Relaxed structures: Im-3m Ta(100) on R-3 Y6WO12(01-12)

6 cells of Ta(100) on 1 of Y6WO12(01-12), with [001] along [01-1-1]; the film is strained by −1.5% and −2.6% in the plane and +3.0% along its normal. The learned potential PET-MAD placed the film on the substrate, for up to three pairs of terminations. DFT then relaxed up to 6 Å on each side of the interface, with the rest of the substrate held and the rest of the film rigid, and the same atoms of each slab alone.

The interface (60 O, 42 Ta, 5 W and 30 Y atoms), relaxed in r2SCAN+rVV10:
137
Lattice="6.4185 0 0 0 9.7368 0 0 0 46.08" pbc="T T F"
O 6.116 1.258 6.987
Y 6.283 9.087 7.807
O 2.111 8.631 8.015
O 2.733 1.651 8.522
Y 0.535 2.374 8.497
O 6.152 7.045 8.47
Y 1.646 6.368 9.21
O 4.524 9.268 9.274
O 1.423 4.129 9.449
O 3.716 5.506 9.421
W 2.695 9.717 9.417
O 0.73 0.428 9.645
Y 3.487 3.418 9.87
O 5.558 2.807 10.191
Y 4.873 7.079 10.3
O 2.448 8.135 10.552
O 3.169 1.045 11.001
O 0.381 6.11 11.01
Y 5.491 0.79 11.299
Y 0.536 4.03 11.599
O 5.745 8.457 11.899
O 2.902 3.747 12.005
O 3.763 6.407 12.423
O 0.501 2.033 12.533
Y 1.268 7.479 12.5
Y 2.526 1.447 13.193
O 5.376 4.354 13.33
O 4.63 0.777 13.405
W 3.518 4.868 13.5
O 2.406 8.96 13.595
O 1.66 5.382 13.669
Y 4.51 8.29 13.807
O 0.095 7.718 14.443
Y 5.769 2.277 14.501
O 3.3 3.273 14.573
O 4.08 5.95 15.003
O 1.274 1.242 15.093
Y 0.039 5.698 15.359
Y 1.545 8.907 15.71
O 0.31 3.626 15.976
O 3.923 8.655 16.066
O 4.702 1.595 16.496
Y 2.234 2.592 16.569
O 1.489 6.888 16.626
Y 3.493 6.315 17.262
O 6.343 9.223 17.4
O 5.596 5.646 17.474
W 4.485 0 17.569
O 2.627 0.514 17.739
O 3.373 4.091 17.664
Y 5.477 3.422 17.876
O 1.062 2.849 18.513
Y 0.318 7.145 18.57
O 4.267 8.141 18.643
O 5.047 1.081 19.073
O 2.241 6.111 19.162
Y 1.006 0.83 19.429
Y 2.512 4.038 19.779
O 1.277 8.495 20.046
O 4.889 3.787 20.136
O 5.669 6.464 20.565
Y 3.2 7.46 20.638
O 2.456 2.019 20.695
Y 4.46 1.447 21.332
O 0.145 0.777 21.544
O 0.891 4.354 21.469
W 5.452 4.868 21.639
O 4.34 8.96 21.734
O 3.594 5.382 21.808
Y 0.025 8.29 21.946
O 2.027 7.676 22.549
Y 1.306 2.286 22.635
O 5.224 3.288 22.703
O 5.995 5.981 23.121
O 3.208 1.282 23.211
Y 1.944 5.685 23.457
Y 3.45 8.911 23.841
O 2.216 3.625 24.245
O 5.726 8.516 24.342
O 0.174 1.643 24.566
Y 4.166 2.643 24.762
O 3.334 6.819 24.836
O 1.731 9.154 25.239
Y 5.345 6.295 25.305
O 1.016 5.745 25.503
W 6.283 0.158 25.608
O 5.331 4.196 25.576
O 4.38 0.582 25.701
Y 0.947 3.619 26.086
Y 2.023 7.187 26.637
Y 2.463 0.571 26.98
O 3.039 2.687 26.977
O 0.256 1.603 27.144
O 0.221 8.672 27.174
O 3.596 8.428 27.429
Ta 3.552 2.609 28.94
Ta 0.212 2.234 29.041
Ta 0.251 8.745 29.215
Ta 0.39 5.292 29.291
Ta 3.573 5.384 29.299
Ta 3.691 8.67 29.328
Ta 1.97 0.695 30.661
Ta 5.163 0.713 30.806
Ta 1.947 7.105 30.795
Ta 1.945 3.833 30.887
Ta 5.172 3.867 30.908
Ta 5.206 7.078 30.881
Ta 0.36 2.225 32.528
Ta 3.552 2.246 32.53
Ta 0.375 5.517 32.535
Ta 3.558 5.526 32.546
Ta 0.386 8.761 32.467
Ta 3.55 8.758 32.458
Ta 1.96 0.635 34.201
Ta 5.17 0.635 34.201
Ta 1.96 3.88 34.201
Ta 5.17 3.88 34.201
Ta 1.96 7.126 34.201
Ta 5.17 7.126 34.201
Ta 0.353 2.256 35.918
Ta 3.563 2.256 35.918
Ta 0.353 5.502 35.918
Ta 3.563 5.502 35.918
Ta 0.353 8.747 35.918
Ta 3.563 8.747 35.918
Ta 1.957 0.633 37.615
Ta 5.166 0.633 37.615
Ta 1.957 3.878 37.615
Ta 5.166 3.878 37.615
Ta 1.957 7.124 37.615
Ta 5.166 7.124 37.615
Ta 0.35 2.258 39.12
Ta 3.56 2.258 39.12
Ta 0.35 5.503 39.12
Ta 3.56 5.503 39.12
Ta 0.35 8.749 39.12
Ta 3.56 8.749 39.12

The slab of R-3 Y6WO12(01-12) alone (60 O, 5 W and 30 Y atoms), relaxed in r2SCAN+rVV10:
95
Lattice="6.4185 0 0 0 9.7368 0 0 0 34.56" pbc="T T F"
O 6.116 1.258 6.697
Y 6.283 9.087 7.517
O 2.111 8.631 7.725
O 2.733 1.651 8.232
Y 0.535 2.374 8.207
O 6.152 7.045 8.18
Y 1.646 6.368 8.92
O 4.524 9.268 8.984
O 3.716 5.506 9.131
W 2.695 9.717 9.127
O 1.423 4.129 9.159
O 0.73 0.428 9.355
Y 3.487 3.418 9.581
O 5.558 2.807 9.901
Y 4.873 7.079 10.01
O 2.448 8.135 10.262
O 3.169 1.045 10.711
O 0.381 6.11 10.72
Y 5.491 0.79 11.009
Y 0.536 4.03 11.309
O 5.745 8.457 11.609
O 2.902 3.747 11.716
O 3.763 6.407 12.133
O 0.501 2.033 12.243
Y 1.268 7.479 12.21
Y 2.526 1.447 12.903
O 5.376 4.354 13.04
O 4.63 0.777 13.115
W 3.518 4.868 13.21
O 2.406 8.96 13.305
O 1.66 5.382 13.379
Y 4.51 8.29 13.517
Y 5.769 2.277 14.211
O 0.095 7.718 14.153
O 3.3 3.273 14.283
O 4.08 5.95 14.713
O 1.274 1.242 14.803
Y 0.039 5.698 15.069
Y 1.545 8.907 15.42
O 0.31 3.626 15.686
O 3.923 8.655 15.776
O 4.702 1.595 16.206
Y 2.234 2.592 16.279
O 1.489 6.888 16.336
Y 3.493 6.315 16.973
O 6.343 9.223 17.11
O 5.596 5.646 17.185
W 4.485 0 17.28
O 2.627 0.514 17.449
O 3.373 4.091 17.374
Y 5.477 3.422 17.586
O 1.062 2.849 18.223
Y 0.318 7.145 18.28
O 4.267 8.141 18.353
O 5.047 1.081 18.783
O 2.241 6.111 18.872
Y 1.006 0.83 19.139
Y 2.512 4.038 19.49
O 4.889 3.787 19.846
O 1.277 8.495 19.756
O 5.669 6.464 20.275
Y 3.2 7.46 20.348
O 2.456 2.019 20.406
Y 4.46 1.447 21.042
O 0.891 4.354 21.179
O 0.145 0.777 21.254
W 5.452 4.868 21.349
O 4.34 8.96 21.444
O 3.594 5.382 21.518
Y 0.025 8.29 21.656
Y 1.281 2.262 22.346
O 2.05 7.706 22.32
O 5.208 3.326 22.427
O 6.067 5.994 22.843
O 3.218 1.276 22.951
Y 2.009 5.705 23.245
Y 3.48 8.945 23.554
O 2.175 3.628 23.835
O 5.802 8.694 23.847
O 0.108 1.606 24.304
Y 4.096 2.651 24.542
O 3.409 6.927 24.649
Y 5.479 6.314 24.978
O 1.827 9.309 25.206
W 6.282 0.02 25.434
O 5.261 4.226 25.408
O 1.126 5.603 25.389
O 4.451 0.46 25.578
Y 0.91 3.381 25.636
O 6.24 8.085 26.332
O 2.82 2.692 26.358
Y 2.018 7.355 26.355
O 0.438 1.092 26.848
Y 2.687 0.659 27.056
O 2.853 8.481 27.848

The strained slab of Im-3m Ta(100) alone (42 Ta atoms), relaxed in r2SCAN+rVV10:
42
Lattice="6.4185 0 0 0 9.7368 0 0 0 23.04" pbc="T T F"
Ta 0.412 2.223 6.594
Ta 3.621 2.223 6.594
Ta 0.412 5.469 6.594
Ta 3.621 5.469 6.594
Ta 0.412 8.714 6.594
Ta 3.621 8.714 6.594
Ta 2.018 0.6 8.125
Ta 5.227 0.6 8.125
Ta 2.018 3.845 8.125
Ta 5.227 3.845 8.125
Ta 2.018 7.091 8.125
Ta 5.227 7.091 8.125
Ta 0.414 2.222 9.795
Ta 3.623 2.222 9.795
Ta 0.414 5.468 9.795
Ta 3.623 5.468 9.795
Ta 0.414 8.713 9.795
Ta 3.623 8.713 9.795
Ta 2.019 0.599 11.517
Ta 5.228 0.599 11.517
Ta 2.019 3.845 11.517
Ta 5.228 3.845 11.517
Ta 2.019 7.09 11.517
Ta 5.228 7.09 11.517
Ta 0.411 2.22 13.235
Ta 3.621 2.22 13.235
Ta 0.411 5.466 13.235
Ta 3.621 5.466 13.235
Ta 0.411 8.712 13.235
Ta 3.621 8.712 13.235
Ta 2.015 0.597 14.931
Ta 5.224 0.597 14.931
Ta 2.015 3.843 14.931
Ta 5.224 3.843 14.931
Ta 2.015 7.089 14.931
Ta 5.224 7.089 14.931
Ta 0.409 2.222 16.436
Ta 3.618 2.222 16.436
Ta 0.409 5.468 16.436
Ta 3.618 5.468 16.436
Ta 0.409 8.713 16.436
Ta 3.618 8.713 16.436

The interface (60 O, 42 Ta, 5 W and 30 Y atoms), relaxed in r2SCAN+rVV10:
137
Lattice="6.4185 0 0 0 9.7368 0 0 0 44.8" pbc="T T F"
Y 4.757 5.492 6.504
O 5.141 3.493 6.755
O 2.298 8.449 7.148
O 2.605 1.571 7.441
O 6.058 6.76 7.373
Y 0.389 2.398 7.707
O 3.641 5.606 8.244
Y 1.548 6.46 8.314
W 2.592 9.689 8.428
O 1.448 4.049 8.518
O 4.447 9.332 8.581
Y 3.52 3.224 8.815
O 0.802 0.462 8.892
O 5.582 2.84 9.438
Y 4.769 7.244 9.464
O 2.404 8.078 9.682
O 3.182 1.252 10.034
O 0.284 6.129 10.06
Y 5.463 0.798 10.399
Y 0.582 4.056 10.744
O 2.951 3.86 11.034
O 5.742 8.454 11.008
O 3.769 6.449 11.5
Y 1.265 7.478 11.584
O 0.52 2.073 11.669
Y 2.526 1.447 12.272
O 5.376 4.354 12.409
O 4.63 0.777 12.484
W 3.518 4.868 12.579
O 1.66 5.382 12.749
O 2.406 8.96 12.674
Y 4.51 8.29 12.886
O 0.095 7.718 13.522
Y 5.769 2.277 13.58
O 3.3 3.273 13.652
O 4.08 5.95 14.082
O 1.274 1.242 14.172
Y 0.039 5.698 14.438
Y 1.545 8.907 14.789
O 0.31 3.626 15.056
O 3.923 8.655 15.145
O 4.702 1.595 15.575
Y 2.234 2.592 15.648
O 1.489 6.888 15.705
Y 3.493 6.315 16.342
O 6.343 9.223 16.479
W 4.485 0 16.649
O 5.596 5.646 16.554
O 3.373 4.091 16.743
O 2.627 0.514 16.818
Y 5.477 3.422 16.956
O 1.062 2.849 17.592
Y 0.318 7.145 17.649
O 4.267 8.141 17.722
O 5.047 1.081 18.152
O 2.241 6.111 18.242
Y 1.006 0.83 18.508
Y 2.512 4.038 18.859
O 1.277 8.495 19.125
O 4.889 3.787 19.215
O 5.669 6.464 19.645
Y 3.2 7.46 19.717
O 2.456 2.019 19.775
Y 4.46 1.447 20.411
O 0.891 4.354 20.549
O 0.145 0.777 20.623
W 5.452 4.868 20.718
O 4.34 8.96 20.813
O 3.594 5.382 20.888
Y 0.025 8.29 21.025
O 2.019 7.665 21.641
Y 1.265 2.292 21.715
O 5.222 3.239 21.767
O 6.009 5.904 22.24
O 3.166 1.257 22.256
Y 1.972 5.682 22.583
Y 3.463 8.918 22.903
O 2.285 3.606 23.336
O 5.796 8.5 23.329
O 0.176 1.709 23.707
Y 4.207 2.464 23.72
O 3.375 6.907 23.863
Y 5.415 6.488 24.456
O 1.678 9.264 24.451
O 4.477 0.418 24.672
O 5.298 4.156 24.679
O 1.076 5.719 24.719
W 6.329 0.114 24.79
Y 0.998 3.414 25.133
Y 2.084 7.356 25.647
O 2.892 2.546 26.124
O 6.253 8.197 26.053
O 0.056 1.305 26.32
O 3.818 6.217 26.489
Y 4.324 4.124 26.554
Ta 2.965 2.003 28.122
Ta 6.31 8.727 28.072
Ta 6.282 2.118 28.181
Ta 0.042 5.528 28.467
Ta 3.103 5.915 28.459
Ta 3.144 8.874 28.455
Ta 1.549 3.855 29.833
Ta 4.678 3.896 29.813
Ta 1.436 0.645 29.949
Ta 4.722 0.664 29.952
Ta 1.457 7.241 30.005
Ta 4.778 7.208 30.008
Ta 3.087 2.309 31.599
Ta 6.287 2.316 31.589
Ta 3.109 5.516 31.604
Ta 6.32 5.492 31.581
Ta 3.107 8.8 31.663
Ta 6.306 8.795 31.674
Ta 1.484 0.669 33.316
Ta 4.693 0.669 33.316
Ta 1.484 3.914 33.316
Ta 4.693 3.914 33.316
Ta 1.484 7.16 33.316
Ta 4.693 7.16 33.316
Ta 3.086 2.29 35.034
Ta 6.295 2.29 35.034
Ta 3.086 5.535 35.034
Ta 6.295 5.535 35.034
Ta 3.086 8.781 35.034
Ta 6.295 8.781 35.034
Ta 1.48 0.667 36.73
Ta 4.69 0.667 36.73
Ta 1.48 3.912 36.73
Ta 4.69 3.912 36.73
Ta 1.48 7.158 36.73
Ta 4.69 7.158 36.73
Ta 3.083 2.292 38.236
Ta 6.292 2.292 38.236
Ta 3.083 5.537 38.236
Ta 6.292 5.537 38.236
Ta 3.083 8.783 38.236
Ta 6.292 8.783 38.236

The slab of R-3 Y6WO12(01-12) alone (60 O, 5 W and 30 Y atoms), relaxed in r2SCAN+rVV10:
95
Lattice="6.4185 0 0 0 9.7368 0 0 0 33.6" pbc="T T F"
Y 4.757 5.492 6.656
O 5.141 3.493 6.906
O 2.298 8.449 7.3
O 6.058 6.76 7.524
O 2.605 1.571 7.592
Y 0.389 2.398 7.859
O 3.641 5.606 8.395
Y 1.548 6.46 8.465
W 2.592 9.689 8.579
O 1.448 4.049 8.669
O 4.447 9.332 8.732
O 0.802 0.462 9.043
Y 3.52 3.224 8.966
O 5.582 2.84 9.59
Y 4.769 7.244 9.615
O 2.404 8.078 9.833
O 3.182 1.252 10.185
O 0.284 6.129 10.211
Y 5.463 0.798 10.55
Y 0.582 4.056 10.895
O 2.951 3.86 11.185
O 5.742 8.454 11.159
O 3.769 6.449 11.651
Y 1.265 7.478 11.735
O 0.52 2.073 11.82
Y 2.526 1.447 12.423
O 4.63 0.777 12.635
O 5.376 4.354 12.561
W 3.518 4.868 12.73
O 2.406 8.96 12.825
O 1.66 5.382 12.9
Y 4.51 8.29 13.037
Y 5.769 2.277 13.731
O 0.095 7.718 13.674
O 3.3 3.273 13.804
O 4.08 5.95 14.233
O 1.274 1.242 14.323
Y 0.039 5.698 14.589
Y 1.545 8.907 14.94
O 0.31 3.626 15.207
O 3.923 8.655 15.297
O 4.702 1.595 15.726
Y 2.234 2.592 15.799
O 1.489 6.888 15.856
Y 3.493 6.315 16.493
O 6.343 9.223 16.63
O 5.596 5.646 16.705
W 4.485 0 16.8
O 3.373 4.091 16.895
O 2.627 0.514 16.969
Y 5.477 3.422 17.107
O 1.062 2.849 17.743
Y 0.318 7.145 17.8
O 4.267 8.141 17.873
O 5.047 1.081 18.303
O 2.241 6.111 18.393
Y 1.006 0.83 18.659
Y 2.512 4.038 19.01
O 1.277 8.495 19.276
O 4.889 3.787 19.366
O 5.669 6.464 19.796
O 2.456 2.019 19.926
Y 3.2 7.46 19.868
Y 4.46 1.447 20.562
O 0.891 4.354 20.7
O 0.145 0.777 20.774
W 5.452 4.868 20.869
O 3.594 5.382 21.039
O 4.34 8.96 20.964
Y 0.025 8.29 21.176
O 2.031 7.666 21.787
Y 1.286 2.264 21.855
O 5.196 3.294 21.955
O 3.225 1.284 22.445
O 6.023 5.893 22.413
Y 1.972 5.682 22.705
Y 3.502 8.939 23.048
O 2.268 3.608 23.384
O 5.782 8.496 23.417
O 0.14 1.663 23.764
Y 4.198 2.498 23.983
O 3.395 6.891 24.016
O 1.745 9.261 24.545
Y 5.46 6.514 24.605
O 4.521 0.416 24.88
O 1.102 5.684 24.916
W 6.373 0.042 25.012
Y 1.001 3.27 25.123
O 5.327 4.143 25.222
Y 2.158 7.333 25.741
O 6.353 8.158 26.009
O 2.909 2.982 26.063
O 0.279 1.279 26.294
O 3.765 6.228 26.739
Y 4.199 4.243 26.954
